Relaxed structures: F-43m SiC(111)B on Cmcm KCuO2(110)

8 cells of SiC(111)B on 2 of KCuO2(110), with [10-1] along [1-10]; the film is strained by +1.5% and +0.5% in the plane and −0.1% along its normal. The learned potential PET-MAD placed the film on the substrate, for up to three pairs of terminations. DFT then relaxed up to 6 Å on each side of the interface, with the rest of the substrate held and the rest of the film rigid, and the same atoms of each slab alone.

The interface (72 C, 24 Cu, 24 K, 48 O and 72 Si atoms), relaxed in r2SCAN+rVV10:
240
Lattice="0 6.1815 0 -10.8126 0 0 0 0 60.48" pbc="T T F"
K -6.756 0.856 7.591
K -1.35 0.856 7.591
O -10.794 5.05 8.481
O -5.388 5.05 8.481
O -8.122 5.05 8.485
O -2.715 5.05 8.485
Cu -9.458 3.853 8.726
Cu -6.755 3.885 8.73
Cu -4.052 3.853 8.726
Cu -1.349 3.885 8.73
O -8.094 2.685 9.019
O -5.417 2.684 9.014
O -2.688 2.685 9.019
O -0.011 2.684 9.014
K -9.461 0.643 10.038
K -4.054 0.643 10.038
K -6.757 2.689 11.604
K -1.351 2.689 11.604
O -10.787 0.595 12.46
O -8.135 0.595 12.46
O -5.381 0.595 12.46
O -2.729 0.595 12.46
Cu -9.461 5.602 12.896
Cu -4.055 5.602 12.896
Cu -6.758 5.657 12.875
Cu -1.352 5.657 12.875
O -8.084 4.483 13.311
O -5.432 4.483 13.311
O -2.678 4.483 13.311
O -0.025 4.483 13.311
K -9.461 2.365 14.097
K -4.055 2.365 14.097
K -6.758 4.209 15.707
K -1.352 4.209 15.707
O -10.787 2.091 16.492
O -8.135 2.091 16.492
O -5.381 2.091 16.492
O -2.729 2.091 16.492
Cu -9.461 0.916 16.928
Cu -4.055 0.916 16.928
Cu -6.758 0.972 16.908
Cu -1.352 0.972 16.908
O -8.084 5.979 17.344
O -5.432 5.979 17.344
O -2.678 5.979 17.344
O -0.025 5.979 17.344
K -9.461 3.862 18.129
K -4.055 3.862 18.129
K -6.758 5.705 19.739
K -1.352 5.705 19.739
O -10.787 3.588 20.525
O -8.135 3.588 20.525
O -5.381 3.588 20.525
O -2.729 3.588 20.525
Cu -6.758 2.468 20.94
Cu -1.352 2.468 20.94
Cu -9.461 2.413 20.961
Cu -4.055 2.413 20.961
O -8.084 1.294 21.376
O -5.432 1.294 21.376
O -2.678 1.294 21.376
O -0.025 1.294 21.376
K -9.461 5.358 22.162
K -4.055 5.358 22.162
K -6.758 1.02 23.771
K -1.352 1.02 23.771
O -10.787 5.084 24.557
O -8.135 5.084 24.557
O -5.381 5.084 24.557
O -2.729 5.084 24.557
Cu -9.461 3.909 24.993
Cu -4.055 3.909 24.993
Cu -6.758 3.965 24.972
Cu -1.352 3.965 24.972
O -8.083 2.81 25.439
O -5.432 2.804 25.421
O -2.675 2.805 25.419
O -0.025 2.805 25.423
K -9.48 0.661 26.207
K -4.033 0.678 26.159
K -6.672 2.642 27.831
K -1.29 2.603 27.823
O -2.628 0.44 28.442
O -8.124 0.49 28.45
O -10.75 0.447 28.646
O -5.2 0.603 28.574
Cu -6.639 5.769 28.962
Cu -1.325 5.558 29.082
Cu -3.958 5.582 29.151
Cu -9.363 5.571 29.272
O -2.632 4.38 29.429
O -7.833 4.421 29.891
O -0.064 4.41 29.914
K -9.278 2.242 30.044
O -5.363 4.511 30.026
K -3.785 2.315 30.112
Si -6.646 4.383 31.069
Si -0.424 4.338 31.533
C -6.795 2.896 32.38
C -6.8 5.733 32.436
C -1.301 2.861 32.469
C -1.298 5.748 32.498
C -9.492 1.206 32.633
C -4.092 1.204 32.624
C -9.63 4.293 32.599
C -4.079 4.293 32.738
Si -7.687 1.209 32.923
Si -2.245 1.203 32.944
Si -5.006 2.748 33.101
Si -4.994 5.849 33.094
Si -10.371 2.687 33.241
Si -7.816 4.306 33.2
Si -2.303 4.301 33.207
Si -10.358 5.913 33.243
C -7.657 1.214 34.949
C -2.259 1.21 34.953
C -4.998 2.756 35.04
C -4.997 5.841 35.04
C -10.398 2.744 35.104
C -7.722 4.297 35.058
C -2.281 4.299 35.081
C -10.394 5.853 35.105
Si -5.898 1.206 35.633
Si -3.187 2.74 35.631
Si -5.9 4.301 35.644
Si -8.588 5.87 35.649
Si -3.189 5.858 35.63
Si -0.495 1.207 35.67
Si -8.589 2.731 35.651
Si -0.478 4.3 35.678
C -5.897 1.208 37.545
C -0.491 1.208 37.545
C -8.6 2.753 37.545
C -3.194 2.753 37.545
C -5.897 4.298 37.545
C -0.491 4.298 37.545
C -8.6 5.844 37.545
C -3.194 5.844 37.545
Si -9.504 1.208 38.167
Si -4.098 1.208 38.167
Si -6.801 2.753 38.167
Si -1.395 2.753 38.167
Si -9.504 4.299 38.167
Si -4.098 4.299 38.167
Si -6.801 5.844 38.167
Si -1.395 5.844 38.167
C -9.501 1.208 40.054
C -4.095 1.208 40.054
C -6.798 2.753 40.054
C -1.392 2.753 40.054
C -9.501 4.298 40.054
C -4.095 4.298 40.054
C -6.798 5.844 40.054
C -1.392 5.844 40.054
Si -7.702 1.208 40.676
Si -2.296 1.208 40.676
Si -10.405 2.753 40.676
Si -4.999 2.753 40.676
Si -7.702 4.299 40.676
Si -2.296 4.299 40.676
Si -10.405 5.844 40.676
Si -4.999 5.844 40.676
C -7.699 1.208 42.562
C -2.293 1.208 42.562
C -10.402 2.753 42.562
C -4.996 2.753 42.562
C -7.699 4.298 42.562
C -2.293 4.298 42.562
C -10.402 5.844 42.562
C -4.996 5.844 42.562
Si -5.9 1.208 43.184
Si -0.494 1.208 43.184
Si -8.603 2.753 43.184
Si -3.197 2.753 43.184
Si -5.9 4.299 43.184
Si -0.494 4.299 43.184
Si -8.603 5.844 43.184
Si -3.197 5.844 43.184
C -5.897 1.208 45.071
C -0.491 1.208 45.071
C -8.6 2.753 45.071
C -3.194 2.753 45.071
C -5.897 4.298 45.071
C -0.491 4.298 45.071
C -8.6 5.844 45.071
C -3.194 5.844 45.071
Si -9.504 1.208 45.693
Si -4.098 1.208 45.693
Si -6.801 2.753 45.693
Si -1.395 2.753 45.693
Si -9.504 4.299 45.693
Si -4.098 4.299 45.693
Si -6.801 5.844 45.693
Si -1.395 5.844 45.693
C -9.501 1.208 47.58
C -4.095 1.208 47.58
C -6.798 2.753 47.58
C -1.392 2.753 47.58
C -9.501 4.298 47.58
C -4.095 4.298 47.58
C -6.798 5.844 47.58
C -1.392 5.844 47.58
Si -7.702 1.208 48.202
Si -2.296 1.208 48.202
Si -10.405 2.753 48.202
Si -4.999 2.753 48.202
Si -7.702 4.299 48.202
Si -2.296 4.299 48.202
Si -10.405 5.844 48.202
Si -4.999 5.844 48.202
C -7.707 1.206 50.079
C -2.302 1.207 50.102
C -10.408 2.757 50.102
C -5.002 2.751 50.103
C -7.708 4.298 50.102
C -2.301 4.297 50.079
C -10.408 5.842 50.103
C -5.002 5.848 50.102
Si -0.501 1.209 50.645
Si -5.907 4.3 50.645
Si -5.901 1.209 50.733
Si -3.209 2.746 50.732
Si -8.614 2.759 50.731
Si -0.495 4.299 50.733
Si -8.615 5.837 50.732
Si -3.208 5.849 50.731
C -5.96 1.207 52.614
C -8.588 2.712 52.61
C -3.184 2.789 52.614
C -0.553 4.298 52.614
C -3.181 5.802 52.61
C -8.591 5.88 52.614
C -0.505 1.207 52.655
C -5.912 4.298 52.655
Si -9.476 1.207 52.89
Si -6.842 2.712 52.889
Si -1.437 2.794 52.886
Si -4.069 4.298 52.89
Si -1.435 5.803 52.889
Si -6.843 5.885 52.886

The strained slab of F-43m SiC(111)B alone (72 C and 72 Si atoms), relaxed in r2SCAN+rVV10:
144
Lattice="0 6.1815 0 -10.8126 0 0 0 0 34.56" pbc="T T F"
Si -8.569 2.769 6.677
Si -3.163 5.86 6.677
C -4.006 1.133 7.542
C -9.413 1.315 7.541
C -6.878 2.769 7.539
C -9.412 4.224 7.541
C -4.006 4.405 7.542
C -1.472 5.86 7.539
C -1.353 2.769 7.631
C -6.76 5.86 7.632
Si -4.968 2.769 7.916
Si -10.374 5.86 7.916
Si -7.611 1.125 8.238
Si -2.204 1.323 8.237
Si -10.484 2.769 8.235
Si -2.204 4.216 8.237
Si -7.611 4.413 8.237
Si -5.078 5.86 8.235
C -4.973 2.77 9.937
C -10.379 5.861 9.937
C -7.679 1.233 10.104
C -2.273 1.216 10.104
C -10.366 2.77 10.102
C -7.679 4.306 10.104
C -2.273 4.323 10.104
C -4.959 5.86 10.103
Si -5.87 1.235 10.672
Si -0.463 1.214 10.672
Si -8.579 2.769 10.7
Si -3.186 2.77 10.672
Si -5.87 4.305 10.672
Si -0.463 4.326 10.671
Si -8.593 5.86 10.672
Si -3.172 5.861 10.7
C -5.88 1.225 12.569
C -0.474 1.225 12.569
C -8.584 2.77 12.569
C -3.177 2.77 12.569
C -5.88 4.315 12.569
C -0.474 4.315 12.569
C -8.584 5.861 12.569
C -3.177 5.861 12.569
Si -9.487 1.225 13.191
Si -4.081 1.225 13.191
Si -6.784 2.77 13.191
Si -1.378 2.77 13.191
Si -9.487 4.316 13.191
Si -4.081 4.316 13.191
Si -6.784 5.861 13.191
Si -1.378 5.861 13.191
C -9.485 1.225 15.078
C -4.078 1.225 15.078
C -6.781 2.77 15.078
C -1.375 2.77 15.078
C -9.485 4.315 15.078
C -4.078 4.315 15.078
C -6.781 5.861 15.078
C -1.375 5.861 15.078
Si -7.685 1.225 15.7
Si -2.279 1.225 15.7
Si -10.388 2.77 15.7
Si -4.982 2.77 15.7
Si -7.685 4.316 15.7
Si -2.279 4.316 15.7
Si -10.388 5.861 15.7
Si -4.982 5.861 15.7
C -7.682 1.225 17.587
C -2.276 1.225 17.587
C -10.386 2.77 17.587
C -4.979 2.77 17.587
C -7.682 4.315 17.587
C -2.276 4.315 17.587
C -10.386 5.861 17.587
C -4.979 5.861 17.587
Si -5.883 1.225 18.209
Si -0.477 1.225 18.209
Si -8.586 2.77 18.209
Si -3.18 2.77 18.209
Si -5.883 4.316 18.209
Si -0.477 4.316 18.209
Si -8.586 5.861 18.209
Si -3.18 5.861 18.209
C -5.88 1.225 20.096
C -0.474 1.225 20.096
C -8.584 2.77 20.096
C -3.177 2.77 20.096
C -5.88 4.315 20.096
C -0.474 4.315 20.096
C -8.584 5.861 20.096
C -3.177 5.861 20.096
Si -9.487 1.225 20.718
Si -4.081 1.225 20.718
Si -6.784 2.77 20.718
Si -1.378 2.77 20.718
Si -9.487 4.316 20.718
Si -4.081 4.316 20.718
Si -6.784 5.861 20.718
Si -1.378 5.861 20.718
C -9.485 1.225 22.605
C -4.078 1.225 22.605
C -6.781 2.77 22.605
C -1.375 2.77 22.605
C -9.485 4.315 22.605
C -4.078 4.315 22.605
C -6.781 5.861 22.605
C -1.375 5.861 22.605
Si -7.685 1.225 23.227
Si -2.279 1.225 23.227
Si -10.388 2.77 23.227
Si -4.982 2.77 23.227
Si -7.685 4.316 23.227
Si -2.279 4.316 23.227
Si -10.388 5.861 23.227
Si -4.982 5.861 23.227
C -7.691 1.223 25.104
C -2.285 1.224 25.127
C -10.391 2.774 25.127
C -4.985 2.768 25.127
C -7.691 4.315 25.127
C -2.284 4.314 25.104
C -10.391 5.859 25.127
C -4.985 5.865 25.127
Si -0.484 1.226 25.669
Si -5.89 4.317 25.669
Si -5.884 1.226 25.758
Si -8.597 2.776 25.755
Si -3.192 2.763 25.756
Si -0.478 4.316 25.758
Si -8.598 5.854 25.756
Si -3.191 5.866 25.755
C -5.943 1.224 27.639
C -8.571 2.728 27.635
C -3.168 2.806 27.639
C -0.536 4.315 27.639
C -3.165 5.819 27.635
C -8.574 5.897 27.639
C -0.489 1.224 27.68
C -5.895 4.315 27.68
Si -9.459 1.224 27.915
Si -6.825 2.729 27.913
Si -1.42 2.811 27.911
Si -4.052 4.314 27.915
Si -1.419 5.82 27.913
Si -6.826 5.901 27.911

The interface (72 C, 24 Cu, 24 K, 48 O and 72 Si atoms), relaxed in r2SCAN+rVV10:
240
Lattice="0 6.1815 0 -10.8126 0 0 0 0 60.48" pbc="T T F"
K -6.756 0.856 6.65
K -1.35 0.856 6.65
O -10.794 5.05 7.539
O -5.388 5.05 7.539
O -8.122 5.05 7.544
O -2.715 5.05 7.544
Cu -9.458 3.853 7.785
Cu -6.755 3.885 7.789
Cu -4.052 3.853 7.785
Cu -1.349 3.885 7.789
O -8.094 2.685 8.078
O -5.417 2.684 8.072
O -2.688 2.685 8.078
O -0.011 2.684 8.072
K -9.461 0.643 9.096
K -4.054 0.643 9.096
K -6.757 2.689 10.662
K -1.351 2.689 10.662
O -10.787 0.595 11.518
O -8.135 0.595 11.518
O -5.381 0.595 11.518
O -2.729 0.595 11.518
Cu -6.758 5.657 11.934
Cu -1.352 5.657 11.934
Cu -9.461 5.602 11.954
Cu -4.055 5.602 11.954
O -8.084 4.483 12.37
O -5.432 4.483 12.37
O -2.678 4.483 12.37
O -0.025 4.483 12.37
K -9.461 2.365 13.155
K -4.055 2.365 13.155
K -6.758 4.209 14.765
K -1.352 4.209 14.765
O -10.787 2.091 15.551
O -8.135 2.091 15.551
O -5.381 2.091 15.551
O -2.729 2.091 15.551
Cu -9.461 0.916 15.987
Cu -4.055 0.916 15.987
Cu -6.758 0.972 15.966
Cu -1.352 0.972 15.966
O -8.084 5.979 16.402
O -5.432 5.979 16.402
O -2.678 5.979 16.402
O -0.025 5.979 16.402
K -9.461 3.862 17.188
K -4.055 3.862 17.188
K -6.758 5.705 18.797
K -1.352 5.705 18.797
O -10.787 3.588 19.583
O -8.135 3.588 19.583
O -5.381 3.588 19.583
O -2.729 3.588 19.583
Cu -9.461 2.413 20.019
Cu -4.055 2.413 20.019
Cu -6.758 2.468 19.998
Cu -1.352 2.468 19.998
O -8.084 1.294 20.434
O -5.432 1.294 20.434
O -2.678 1.294 20.434
O -0.025 1.294 20.434
K -9.461 5.358 21.22
K -4.055 5.358 21.22
K -6.758 1.02 22.83
K -1.352 1.02 22.83
O -10.787 5.084 23.615
O -8.135 5.084 23.615
O -5.381 5.084 23.615
O -2.729 5.084 23.615
Cu -6.758 3.965 24.031
Cu -1.352 3.965 24.031
Cu -9.461 3.909 24.051
Cu -4.055 3.909 24.051
O -8.084 2.799 24.462
O -5.432 2.799 24.463
O -2.679 2.796 24.455
O -0.025 2.797 24.457
K -9.459 0.709 25.298
K -4.064 0.708 25.301
K -6.768 2.7 26.921
K -1.37 2.694 26.89
O -10.799 0.648 27.775
O -5.401 0.652 27.839
O -2.736 0.653 27.806
O -8.135 0.657 27.861
Cu -9.47 5.644 28.131
Cu -4.066 5.645 28.138
Cu -1.36 5.681 28.095
Cu -6.768 5.678 28.167
O -0.026 4.487 28.321
O -8.111 4.489 28.406
O -5.425 4.486 28.384
O -2.695 4.494 28.366
K -9.545 2.484 29.344
K -4.001 2.487 29.368
C -4.533 0.829 31.962
C -9.951 0.911 31.955
C -1.775 2.403 31.965
C -9.953 3.908 31.983
C -4.536 3.986 31.99
C -7.175 5.507 32
Si -8.278 0.629 32.543
Si -2.854 1.091 32.546
Si -2.848 3.722 32.544
Si -8.271 4.192 32.536
Si -10.557 5.504 32.526
Si -5.416 5.503 32.536
Si -5.128 2.403 32.575
Si -0.028 2.405 32.559
C -2.71 0.842 34.432
C -8.117 0.885 34.427
C -5.451 2.407 34.441
C -8.115 3.932 34.425
C -2.708 3.975 34.432
C -0.043 5.5 34.419
C -0.021 2.407 34.47
C -5.423 5.5 34.46
Si -6.327 0.848 35.05
Si -0.917 0.872 35.05
Si -9.047 2.408 35.048
Si -3.623 2.409 35.043
Si -0.915 3.945 35.049
Si -6.324 3.968 35.048
Si -9.035 5.499 35.034
Si -3.64 5.499 35.05
C -6.337 0.866 36.945
C -0.93 0.859 36.946
C -9.034 2.409 36.945
C -3.631 2.408 36.936
C -6.337 3.951 36.944
C -0.93 3.958 36.945
C -9.038 5.499 36.932
C -3.628 5.499 36.946
Si -9.943 0.863 37.558
Si -4.537 0.863 37.558
Si -7.24 2.408 37.558
Si -1.834 2.408 37.558
Si -9.943 3.954 37.558
Si -4.537 3.954 37.558
Si -7.24 5.499 37.558
Si -1.834 5.499 37.558
C -9.94 0.863 39.445
C -4.534 0.863 39.445
C -7.237 2.408 39.445
C -1.831 2.408 39.445
C -9.94 3.953 39.445
C -4.534 3.953 39.445
C -7.237 5.499 39.445
C -1.831 5.499 39.445
Si -8.141 0.863 40.067
Si -2.735 0.863 40.067
Si -5.438 2.408 40.067
Si -0.032 2.408 40.067
Si -8.141 3.954 40.067
Si -2.735 3.954 40.067
Si -5.438 5.499 40.067
Si -0.032 5.499 40.067
C -8.138 0.863 41.954
C -2.732 0.863 41.954
C -5.435 2.408 41.954
C -0.029 2.408 41.954
C -8.138 3.953 41.954
C -2.732 3.953 41.954
C -5.435 5.499 41.954
C -0.029 5.499 41.954
Si -6.339 0.863 42.576
Si -0.933 0.863 42.576
Si -9.042 2.408 42.576
Si -3.636 2.408 42.576
Si -6.339 3.954 42.576
Si -0.933 3.954 42.576
Si -9.042 5.499 42.576
Si -3.636 5.499 42.576
C -6.336 0.863 44.463
C -0.93 0.863 44.463
C -9.039 2.408 44.463
C -3.633 2.408 44.463
C -6.336 3.953 44.463
C -0.93 3.953 44.463
C -9.039 5.499 44.463
C -3.633 5.499 44.463
Si -9.943 0.863 45.085
Si -4.537 0.863 45.085
Si -7.24 2.408 45.085
Si -1.834 2.408 45.085
Si -9.943 3.954 45.085
Si -4.537 3.954 45.085
Si -7.24 5.499 45.085
Si -1.834 5.499 45.085
C -9.94 0.863 46.972
C -4.534 0.863 46.972
C -7.237 2.408 46.972
C -1.831 2.408 46.972
C -9.94 3.953 46.972
C -4.534 3.953 46.972
C -7.237 5.499 46.972
C -1.831 5.499 46.972
Si -8.141 0.863 47.594
Si -2.735 0.863 47.594
Si -5.438 2.408 47.594
Si -0.032 2.408 47.594
Si -8.141 3.954 47.594
Si -2.735 3.954 47.594
Si -5.438 5.499 47.594
Si -0.032 5.499 47.594
C -8.127 0.864 49.498
C -2.739 0.863 49.468
C -5.451 2.393 49.498
C -0.045 2.425 49.499
C -8.145 3.954 49.468
C -2.721 3.954 49.498
C -5.451 5.516 49.499
C -0.045 5.484 49.498
Si -0.946 0.864 50.051
Si -9.047 2.414 50.052
Si -3.641 2.404 50.05
Si -6.353 3.954 50.051
Si -9.047 5.495 50.05
Si -3.641 5.505 50.052
Si -6.348 0.865 50.225
Si -0.942 3.956 50.225
C -0.917 0.862 51.928
C -9.065 2.385 51.925
C -3.659 2.431 51.925
C -6.323 3.953 51.928
C -9.065 5.521 51.925
C -3.659 5.476 51.925
Si -9.96 0.863 52.178
Si -4.554 3.954 52.178
C -6.352 0.863 52.393
C -0.946 3.954 52.393
Si -1.948 2.235 52.748
Si -7.354 2.579 52.746
Si -7.354 5.326 52.748
Si -1.948 5.67 52.746
Si -4.339 0.863 52.752
Si -9.745 3.953 52.752
C -2.741 0.859 53.847
C -8.148 3.95 53.847

The strained slab of F-43m SiC(111)B alone (72 C and 72 Si atoms), relaxed in r2SCAN+rVV10:
144
Lattice="0 6.1815 0 -10.8126 0 0 0 0 35.84" pbc="T T F"
C -4.538 0.82 6.98
C -9.944 0.907 6.978
C -1.765 2.409 6.986
C -9.944 3.91 6.98
C -4.538 3.998 6.978
C -7.172 5.499 6.986
Si -8.264 0.629 7.509
Si -2.857 1.097 7.508
Si -5.137 2.409 7.51
Si -0.015 2.408 7.538
Si -2.858 3.72 7.508
Si -8.264 4.187 7.509
Si -10.544 5.5 7.51
Si -5.421 5.499 7.538
C -2.708 0.837 9.399
C -8.114 0.888 9.399
C -5.454 2.408 9.397
C -8.114 3.928 9.4
C -2.708 3.979 9.399
C -0.049 5.499 9.396
C -0.019 2.408 9.452
C -5.425 5.499 9.452
Si -6.324 0.852 10.022
Si -0.919 0.873 10.023
Si -9.047 2.408 10.023
Si -3.627 2.408 10.003
Si -0.919 3.943 10.023
Si -6.324 3.964 10.022
Si -9.034 5.498 10.003
Si -3.64 5.499 10.024
C -6.337 0.867 11.918
C -0.93 0.859 11.918
C -9.033 2.408 11.919
C -3.631 2.408 11.902
C -6.337 3.949 11.918
C -0.93 3.958 11.919
C -9.037 5.499 11.902
C -3.626 5.499 11.919
Si -9.943 0.863 12.53
Si -4.537 0.863 12.53
Si -7.24 2.408 12.53
Si -1.834 2.408 12.53
Si -9.943 3.954 12.53
Si -4.537 3.954 12.53
Si -7.24 5.499 12.53
Si -1.834 5.499 12.53
C -9.94 0.863 14.417
C -4.534 0.863 14.417
C -7.237 2.408 14.417
C -1.831 2.408 14.417
C -9.94 3.953 14.417
C -4.534 3.953 14.417
C -7.237 5.499 14.417
C -1.831 5.499 14.417
Si -8.141 0.863 15.039
Si -2.735 0.863 15.039
Si -5.438 2.408 15.039
Si -0.031 2.408 15.039
Si -8.141 3.954 15.039
Si -2.735 3.954 15.039
Si -5.438 5.499 15.039
Si -0.031 5.499 15.039
C -8.138 0.863 16.926
C -2.732 0.863 16.926
C -5.435 2.408 16.926
C -0.029 2.408 16.926
C -8.138 3.953 16.926
C -2.732 3.953 16.926
C -5.435 5.499 16.926
C -0.029 5.499 16.926
Si -6.339 0.863 17.548
Si -0.932 0.863 17.548
Si -9.042 2.408 17.548
Si -3.636 2.408 17.548
Si -6.339 3.954 17.548
Si -0.932 3.954 17.548
Si -9.042 5.499 17.548
Si -3.636 5.499 17.548
C -6.336 0.863 19.434
C -0.93 0.863 19.434
C -9.039 2.408 19.434
C -3.633 2.408 19.434
C -6.336 3.953 19.434
C -0.93 3.953 19.434
C -9.039 5.499 19.434
C -3.633 5.499 19.434
Si -9.943 0.863 20.056
Si -4.537 0.863 20.056
Si -7.24 2.408 20.056
Si -1.834 2.408 20.056
Si -9.943 3.954 20.056
Si -4.537 3.954 20.056
Si -7.24 5.499 20.056
Si -1.834 5.499 20.056
C -9.94 0.863 21.943
C -4.534 0.863 21.943
C -7.237 2.408 21.943
C -1.831 2.408 21.943
C -9.94 3.953 21.943
C -4.534 3.953 21.943
C -7.237 5.499 21.943
C -1.831 5.499 21.943
Si -8.141 0.863 22.566
Si -2.735 0.863 22.566
Si -5.438 2.408 22.566
Si -0.031 2.408 22.566
Si -8.141 3.954 22.566
Si -2.735 3.954 22.566
Si -5.438 5.499 22.566
Si -0.031 5.499 22.566
C -2.739 0.863 24.44
C -8.145 3.954 24.44
C -8.127 0.864 24.469
C -5.451 2.393 24.469
C -0.045 2.425 24.471
C -2.721 3.954 24.469
C -5.451 5.515 24.471
C -0.045 5.483 24.469
Si -0.946 0.863 25.023
Si -9.047 2.414 25.023
Si -3.641 2.404 25.022
Si -6.352 3.954 25.023
Si -9.047 5.494 25.022
Si -3.641 5.505 25.023
Si -6.348 0.865 25.197
Si -0.941 3.956 25.197
C -0.916 0.862 26.899
C -9.065 2.385 26.896
C -3.659 2.43 26.897
C -6.323 3.952 26.899
C -9.065 5.521 26.897
C -3.658 5.476 26.896
Si -9.96 0.863 27.149
Si -4.553 3.954 27.149
C -6.352 0.863 27.365
C -0.945 3.954 27.365
Si -4.339 0.862 27.724
Si -1.948 2.235 27.719
Si -7.354 2.579 27.718
Si -9.745 3.953 27.724
Si -7.354 5.325 27.719
Si -1.948 5.67 27.718
C -2.741 0.859 28.819
C -8.147 3.949 28.819
